Relaxed structures from a DFT study of NH2 adsorbed on Ru(0001) precovered with 7.9 O per nm²

They can include metastable forms and reference structures, such as a clean host or a free molecule. Learned potentials proposed many of the starting structures, and made any amorphous part.

A slab (H2NO8Ru64), relaxed in rev-vdW-DF2 with the first 32 atoms held:
75
Lattice="10.8425 0 0 -5.4212 9.3898 0 0 0 22.5" pbc="T T F"
Ru 0 1.565 6
Ru 2.711 1.565 6
Ru 5.421 1.565 6
Ru 8.132 1.565 6
Ru -1.355 3.912 6
Ru 1.355 3.912 6
Ru 4.066 3.912 6
Ru 6.777 3.912 6
Ru -2.711 6.26 6
Ru 0 6.26 6
Ru 2.711 6.26 6
Ru 5.421 6.26 6
Ru -4.066 8.607 6
Ru -1.355 8.607 6
Ru 1.355 8.607 6
Ru 4.066 8.607 6
Ru 1.355 0.783 8.138
Ru 4.066 0.783 8.138
Ru 6.777 0.783 8.138
Ru 9.487 0.783 8.138
Ru 0 3.13 8.138
Ru 2.711 3.13 8.138
Ru 5.421 3.13 8.138
Ru 8.132 3.13 8.138
Ru -1.355 5.477 8.138
Ru 1.355 5.477 8.138
Ru 4.066 5.477 8.138
Ru 6.777 5.477 8.138
Ru -2.711 7.825 8.138
Ru 0 7.825 8.138
Ru 2.711 7.825 8.138
Ru 5.421 7.825 8.138
Ru 4.078 3.921 10.247
Ru 2.706 1.535 10.299
Ru 8.136 1.544 10.256
Ru -0.005 1.559 10.251
Ru 5.444 1.561 10.254
Ru -1.352 3.93 10.301
Ru 1.332 3.921 10.269
Ru 6.754 3.928 10.32
Ru -2.707 6.234 10.256
Ru -0.001 6.243 10.252
Ru 5.42 6.243 10.269
Ru 2.723 6.253 10.265
Ru -4.084 8.639 10.273
Ru -1.346 8.621 10.268
Ru 1.356 8.626 10.289
Ru 4.064 8.633 10.278
Ru 2.709 3.177 12.312
Ru -2.715 7.825 12.3
Ru 6.802 0.729 12.424
Ru 9.485 0.74 12.439
Ru 5.389 3.145 12.425
Ru 0.04 3.167 12.364
Ru 8.123 3.179 12.379
Ru 1.31 5.453 12.422
Ru 5.406 7.848 12.354
Ru 0.01 7.858 12.359
Ru 2.711 7.882 12.357
Ru 1.439 0.735 12.475
Ru 4 0.7 12.467
Ru -1.348 5.42 12.452
Ru 6.797 5.447 12.454
Ru 4.083 5.455 12.481
O 5.427 1.508 13.609
O 0.039 1.618 13.6
O 8.143 1.649 13.632
O -2.692 6.325 13.636
O -0.01 6.333 13.635
O 2.672 6.352 13.598
O 5.462 6.365 13.645
O 3.971 3.824 13.7
N 2.725 0.643 14.108
H 2.762 1.479 14.704
H -2.713 9.2 14.705

A slab (H2NO8Ru64), relaxed in rev-vdW-DF2 with the first 32 atoms held:
75
Lattice="10.8425 0 0 -5.4212 9.3898 0 0 0 22.5" pbc="T T F"
Ru 0 1.565 6
Ru 2.711 1.565 6
Ru 5.421 1.565 6
Ru 8.132 1.565 6
Ru -1.355 3.912 6
Ru 1.355 3.912 6
Ru 4.066 3.912 6
Ru 6.777 3.912 6
Ru -2.711 6.26 6
Ru 0 6.26 6
Ru 2.711 6.26 6
Ru 5.421 6.26 6
Ru -4.066 8.607 6
Ru -1.355 8.607 6
Ru 1.355 8.607 6
Ru 4.066 8.607 6
Ru 1.355 0.783 8.138
Ru 4.066 0.783 8.138
Ru 6.777 0.783 8.138
Ru 9.487 0.783 8.138
Ru 0 3.13 8.138
Ru 2.711 3.13 8.138
Ru 5.421 3.13 8.138
Ru 8.132 3.13 8.138
Ru -1.355 5.477 8.138
Ru 1.355 5.477 8.138
Ru 4.066 5.477 8.138
Ru 6.777 5.477 8.138
Ru -2.711 7.825 8.138
Ru 0 7.825 8.138
Ru 2.711 7.825 8.138
Ru 5.421 7.825 8.138
Ru -1.351 8.592 10.246
Ru 1.35 8.584 10.248
Ru 5.431 1.544 10.265
Ru 0 1.603 10.273
Ru 2.698 1.591 10.287
Ru 8.113 1.589 10.292
Ru -1.348 3.916 10.256
Ru 1.363 3.895 10.254
Ru 4.047 3.912 10.255
Ru 6.806 3.906 10.281
Ru -2.703 6.278 10.275
Ru -0.016 6.279 10.302
Ru 2.735 6.27 10.316
Ru 5.408 6.278 10.255
Ru -4.072 8.601 10.263
Ru 4.063 8.591 10.262
Ru 4.054 0.818 12.348
Ru 9.511 0.795 12.321
Ru 5.414 3.101 12.308
Ru 6.782 5.511 12.346
Ru 1.349 0.846 12.355
Ru 0.007 3.088 12.44
Ru 2.684 3.075 12.44
Ru -1.403 5.519 12.373
Ru 1.363 5.526 12.37
Ru 4.086 5.497 12.438
Ru -2.657 7.809 12.422
Ru -0.01 7.778 12.441
Ru 2.707 7.809 12.437
Ru 6.774 0.885 12.47
Ru 8.04 3.103 12.472
Ru 5.395 7.824 12.485
O 4.123 3.826 13.617
O -1.396 3.976 13.602
O 1.348 4.01 13.635
O 1.341 8.6 13.625
O -4.023 8.71 13.595
O -1.338 8.688 13.64
O 5.508 6.189 13.688
O 4.027 8.731 13.666
N 7.335 2.027 14.113
H 8.049 1.594 14.711
H 6.616 2.448 14.71

A slab (H2NO8Ru64), relaxed in rev-vdW-DF2 with the first 32 atoms held:
75
Lattice="10.8425 0 0 -5.4212 9.3898 0 0 0 22.5" pbc="T T F"
Ru 0 1.565 6
Ru 2.711 1.565 6
Ru 5.421 1.565 6
Ru 8.132 1.565 6
Ru -1.355 3.912 6
Ru 1.355 3.912 6
Ru 4.066 3.912 6
Ru 6.777 3.912 6
Ru -2.711 6.26 6
Ru 0 6.26 6
Ru 2.711 6.26 6
Ru 5.421 6.26 6
Ru -4.066 8.607 6
Ru -1.355 8.607 6
Ru 1.355 8.607 6
Ru 4.066 8.607 6
Ru 1.355 0.783 8.138
Ru 4.066 0.783 8.138
Ru 6.777 0.783 8.138
Ru 9.487 0.783 8.138
Ru 0 3.13 8.138
Ru 2.711 3.13 8.138
Ru 5.421 3.13 8.138
Ru 8.132 3.13 8.138
Ru -1.355 5.477 8.138
Ru 1.355 5.477 8.138
Ru 4.066 5.477 8.138
Ru 6.777 5.477 8.138
Ru -2.711 7.825 8.138
Ru 0 7.825 8.138
Ru 2.711 7.825 8.138
Ru 5.421 7.825 8.138
Ru 4.079 3.908 10.237
Ru -2.71 6.245 10.25
Ru -0.008 6.245 10.249
Ru 2.717 1.539 10.294
Ru 8.138 1.544 10.261
Ru -0.011 1.563 10.257
Ru 5.439 1.56 10.253
Ru -1.348 3.937 10.288
Ru 1.334 3.923 10.273
Ru 6.758 3.926 10.289
Ru 5.424 6.239 10.287
Ru 2.707 6.26 10.257
Ru -4.075 8.634 10.269
Ru -1.355 8.617 10.278
Ru 1.371 8.617 10.315
Ru 4.058 8.628 10.251
Ru 2.699 3.166 12.322
Ru -2.763 7.819 12.313
Ru 5.417 7.813 12.348
Ru 6.769 0.749 12.43
Ru 0.039 3.172 12.356
Ru 5.415 3.171 12.433
Ru 8.123 3.157 12.351
Ru -1.359 5.421 12.45
Ru 1.289 5.448 12.418
Ru 4.119 5.442 12.426
Ru 6.729 5.456 12.385
Ru 0.015 7.847 12.37
Ru 2.726 7.854 12.415
Ru 4.011 0.687 12.473
Ru 1.467 0.764 12.468
Ru 9.48 0.784 12.48
O 5.408 1.531 13.622
O 0.081 1.663 13.605
O 2.701 6.239 13.589
O -2.806 6.286 13.614
O 8.095 1.68 13.651
O 3.983 3.854 13.676
O -0.029 6.345 13.654
O 4.155 8.532 13.674
N 2.734 0.634 14.11
H 2.785 1.468 14.708
H -2.719 9.19 14.705
